Relaxed structures from a DFT study of an O vacancy in a stack of amorphous SiO2 between TaN(001) electrodes with 4.0 more O per nm²

They can include metastable forms and reference structures, such as a clean host or a free molecule. Learned potentials proposed many of the starting structures, and made any amorphous part.

A periodic cell (N65O103Si47Ta65), relaxed in HSE06:
280
Lattice="11.2093 0 0 0 11.2093 0 0.1542 0.5646 28.8184" pbc="T T T"
N 11.206 0.716 0.108
N 8.593 2.34 0.074
Ta 10.74 2.916 0.064
N 1.7 3.24 0.093
N 6.012 4.171 0.091
N 3.353 5.949 0.118
N 7.69 6.818 0.121
Ta 9.881 7.291 0.068
N 0.878 7.591 0.072
Ta 7.195 8.931 0.136
N 6.883 11.125 0.062
Ta 2.225 1.036 0.231
N 10.261 5.06 0.163
Ta 9.111 0.2 0.259
N 8.156 4.708 1.633
Ta 5.164 8.582 2.035
N 6.403 2.01 2.141
N 4.015 3.888 2.11
N 1.105 5.283 2.116
Ta 9.553 9.467 2.148
Ta 2.561 10.28 2.101
Ta 4.145 1.675 2.16
N 10.802 2.851 2.212
N 5.506 6.358 2.153
N 9.909 7.244 2.24
N 3.021 8.103 2.213
N 8.823 0.437 2.286
Ta 11.037 0.611 2.294
Ta 8.542 2.645 2.303
Ta 1.876 3.24 2.25
Ta 6.185 4.228 2.308
Ta 10.158 4.992 2.325
Ta 3.224 5.937 2.252
Ta 7.739 6.652 2.344
Ta 0.966 7.477 2.282
N 7.413 8.813 2.251
N 0.517 9.712 2.299
N 4.654 10.745 2.289
Ta 6.768 10.903 2.261
N 1.967 1.121 2.382
N 4.415 1.535 4.334
Ta 6.487 2.203 4.309
Ta 10.609 2.966 4.301
Ta 3.778 3.659 4.268
Ta 1.318 5.572 4.271
Ta 5.696 6.325 4.298
N 5.04 8.409 4.268
Ta 9.141 0.205 4.409
N 0.05 0.903 4.42
Ta 8.158 4.639 4.444
N 3.534 5.853 4.447
Ta 9.79 7.029 4.354
N 0.678 7.715 4.418
N 9.396 9.226 4.385
N 2.548 10.237 4.353
N 6.919 11.21 4.365
N 8.591 2.394 4.522
N 1.577 3.394 4.46
Ta 7.184 8.972 4.458
Ta 0.308 9.891 4.541
Ta 4.761 10.57 4.522
Ta 2.222 1.277 4.595
N 5.929 4.236 4.563
N 7.715 6.816 4.622
Ta 2.909 7.997 4.564
N 10.376 5.027 4.66
N 8.898 0.406 6.54
Ta 4.097 1.653 6.519
N 6.301 1.921 6.479
Ta 5.307 8.632 6.506
Ta 6.748 10.957 6.507
Ta 11.133 0.57 6.557
Ta 1.814 3.192 6.628
N 3.861 3.839 6.559
N 8.216 4.59 6.609
Ta 3.287 6.013 6.609
N 9.978 7.178 6.634
Ta 1.014 7.546 6.563
N 7.462 8.798 6.643
Ta 9.465 9.482 6.621
Ta 2.428 10.134 6.566
N 2.005 1.027 6.731
Ta 8.444 2.496 6.748
N 10.759 2.808 6.733
N 1.274 5.382 6.671
N 5.572 6.371 6.677
N 3.167 8.145 6.698
N 4.559 10.714 6.685
Ta 5.991 4.143 6.797
N 0.378 9.6 6.755
Ta 10.426 4.971 6.925
Ta 7.809 6.661 6.863
Ta 6.517 2.201 8.617
N 6.819 11.132 8.639
N 4.291 1.643 8.656
N 3.417 5.891 8.736
N 0.877 7.564 8.739
N 5.154 8.527 8.685
N 2.492 10.221 8.716
Ta 9.053 11.362 8.732
N 11.178 0.712 8.754
N 1.776 3.309 8.842
Ta 8.256 4.673 8.782
Ta 9.847 7.139 8.767
Ta 2.929 8.083 8.81
N 9.426 9.237 8.804
Ta 4.775 10.612 8.797
Ta 2.171 1.244 8.864
N 8.671 2.462 8.872
Ta 4.078 3.837 8.876
Ta 5.627 6.386 8.947
Ta 7.266 8.918 8.862
Ta 0.312 9.819 8.928
Ta 10.748 2.966 9.012
N 6.183 4.319 9.049
Ta 1.166 5.346 9.05
N 7.725 6.813 9.1
N 10.269 5.081 9.249
O 8.697 11.351 10.588
O 3.161 8.295 10.669
O 7.042 9.033 10.738
O 4.592 10.853 10.69
O 2.428 1.109 10.75
O 4.218 3.681 10.799
O 5.207 6.675 10.815
O 0.183 9.504 10.811
O 10.966 2.463 10.954
O 1.471 5.472 11
O 9.503 7.688 11.457
Si 3.624 0.515 11.665
O 9.137 3.911 11.749
Si 4.197 7.599 11.697
O 6.731 3.184 11.758
Si 5.112 3.143 12.021
Si 10.468 8.958 12.009
Si 10.035 2.646 12.246
O 7.541 5.756 12.216
Si 8.525 11.232 12.166
O 4.55 1.661 12.347
Si 6.596 9.2 12.282
Si 2.002 5.664 12.52
O 5.066 8.718 12.507
Si 7.773 4.182 12.572
O 3.214 6.752 12.649
Si 8.472 7.014 12.618
O 8.978 1.466 12.678
O 9.583 10.121 12.663
O 7.046 10.728 12.657
O 2.908 10.792 12.78
O 7.511 8.181 13.15
O 5.167 4.133 13.29
O 2.652 4.39 13.277
O 0.092 8.39 13.257
O 0.808 5.976 13.556
O 10.549 2.976 13.777
O 9.472 6.543 13.778
O 8.14 3.93 14.147
Si 10.98 7.042 14.104
Si 3.928 4.472 14.261
Si 2.492 10.762 14.323
Si 9.398 3.188 14.934
O 4.431 5.76 15.113
O 2.139 9.331 15.115
O 3.693 11.473 15.175
O 3.715 3.261 15.298
O 8.738 1.866 15.63
O 10.991 7.258 15.691
O 6.155 2.264 15.801
Si 1.053 10.361 15.906
O 10.107 3.963 16.19
Si 4.798 2.87 16.426
O 10.85 9.727 16.406
Si 7.432 1.605 16.54
Si 4.84 5.764 16.696
O 7.101 11.238 16.73
O 8.631 8.007 16.756
Si 10.258 8.223 16.765
Si 3.537 11.489 16.802
O 6.098 6.778 16.955
O 1.983 11.047 17.119
O 5.247 4.25 17.158
O 4.048 1.745 17.315
O 3.424 6.045 17.435
O 4.578 10.438 17.442
Si 10.842 3.677 17.62
O 1.058 4.504 17.672
Si 7.279 7.685 17.651
O 10.994 2.041 17.807
Si 6.132 10.57 17.865
O 7.57 2.255 18.043
O 6.645 9.082 18.11
O 10.8 7.853 18.214
Si 2.309 5.332 18.369
O 9.925 4.171 18.875
O 1.981 1.907 19.022
O 7.754 6.959 19.006
Si 0.504 1.305 19.079
O 1.724 6.586 19.19
O 6.233 11.534 19.166
O 3.115 4.273 19.303
O 0.548 10.921 19.387
Si 7.183 1.61 19.485
Si 0.34 7.327 19.532
Si 2.766 2.872 20.023
O 8.54 1.079 20.191
O 10.631 6.246 20.245
Si 9.813 4.883 20.33
O 4.016 1.943 20.413
O 11.028 1.857 20.432
O 6.408 2.625 20.518
O 0.587 8.563 20.509
Si 7.869 6.805 20.605
O 8.29 5.253 20.776
Si 0.482 10.128 20.82
O 7.713 10.068 21.134
O 1.824 3.255 21.295
O 6.616 7.553 21.417
O 8.934 7.791 21.409
Si 8.809 11.237 21.389
Si 5.196 2.063 21.489
O 10.275 10.568 21.482
Si 0.286 2.847 21.593
O 10.457 4.062 21.553
O 1.721 10.374 21.861
Si 7.689 8.697 21.974
O 5.979 0.872 22.269
O 8.516 0.743 22.826
O 4.31 2.641 22.76
O 0.181 2.085 22.991
Si 2.293 10.247 23.383
Si 7.072 1.056 23.465
O 7.687 9.204 23.499
O 3.529 11.321 23.525
O 2.832 8.803 23.926
Si 3.729 1.682 23.968
O 7.079 2.536 24.139
O 1.011 10.517 24.319
Si 0.732 2.276 24.481
O 2.289 1.943 24.6
O 6.609 11.282 24.64
O 0.817 3.85 24.802
O 8.628 7.546 24.939
Si 8.416 9.137 24.947
O 3.963 6.641 25.013
O 5.129 9.065 25.04
O 9.702 10.107 25.048
O 5.733 4.586 25.069
O 4.732 2.05 25.18
O 10.487 5.757 25.215
Si 3.734 8.252 25.166
Si 6.042 3.006 25.307
O 11.033 1.287 25.409
Si 11.11 10.853 25.419
Si 5.982 10.254 25.698
Si 4.824 5.614 25.939
Si 0.291 4.775 25.982
Si 9.376 6.61 25.976
O 7.399 9.531 26.224
O 8.416 5.554 26.734
O 3.14 8.53 26.677
O 6.634 2.749 26.807
O 5.165 11.024 26.826
O 3.984 4.611 26.912
O 1.268 5.703 26.893
O 5.686 6.599 26.909
O 0.363 10.403 26.886
O 10.817 3.698 26.998
O 10.055 7.648 27.007
Ta 8.281 4.913 28.513
Ta 3.222 8.704 28.584
N 5.336 8.941 28.583
Ta 6.513 2.59 28.72
N 9.474 9.916 28.741
N 2.692 10.717 28.697
N 4.456 2.09 28.753
Ta 3.955 4.279 28.81
Ta 1.387 6.009 28.793
Ta 5.802 6.916 28.79
Ta 0.441 10.253 28.809
Ta 4.906 11.043 28.769
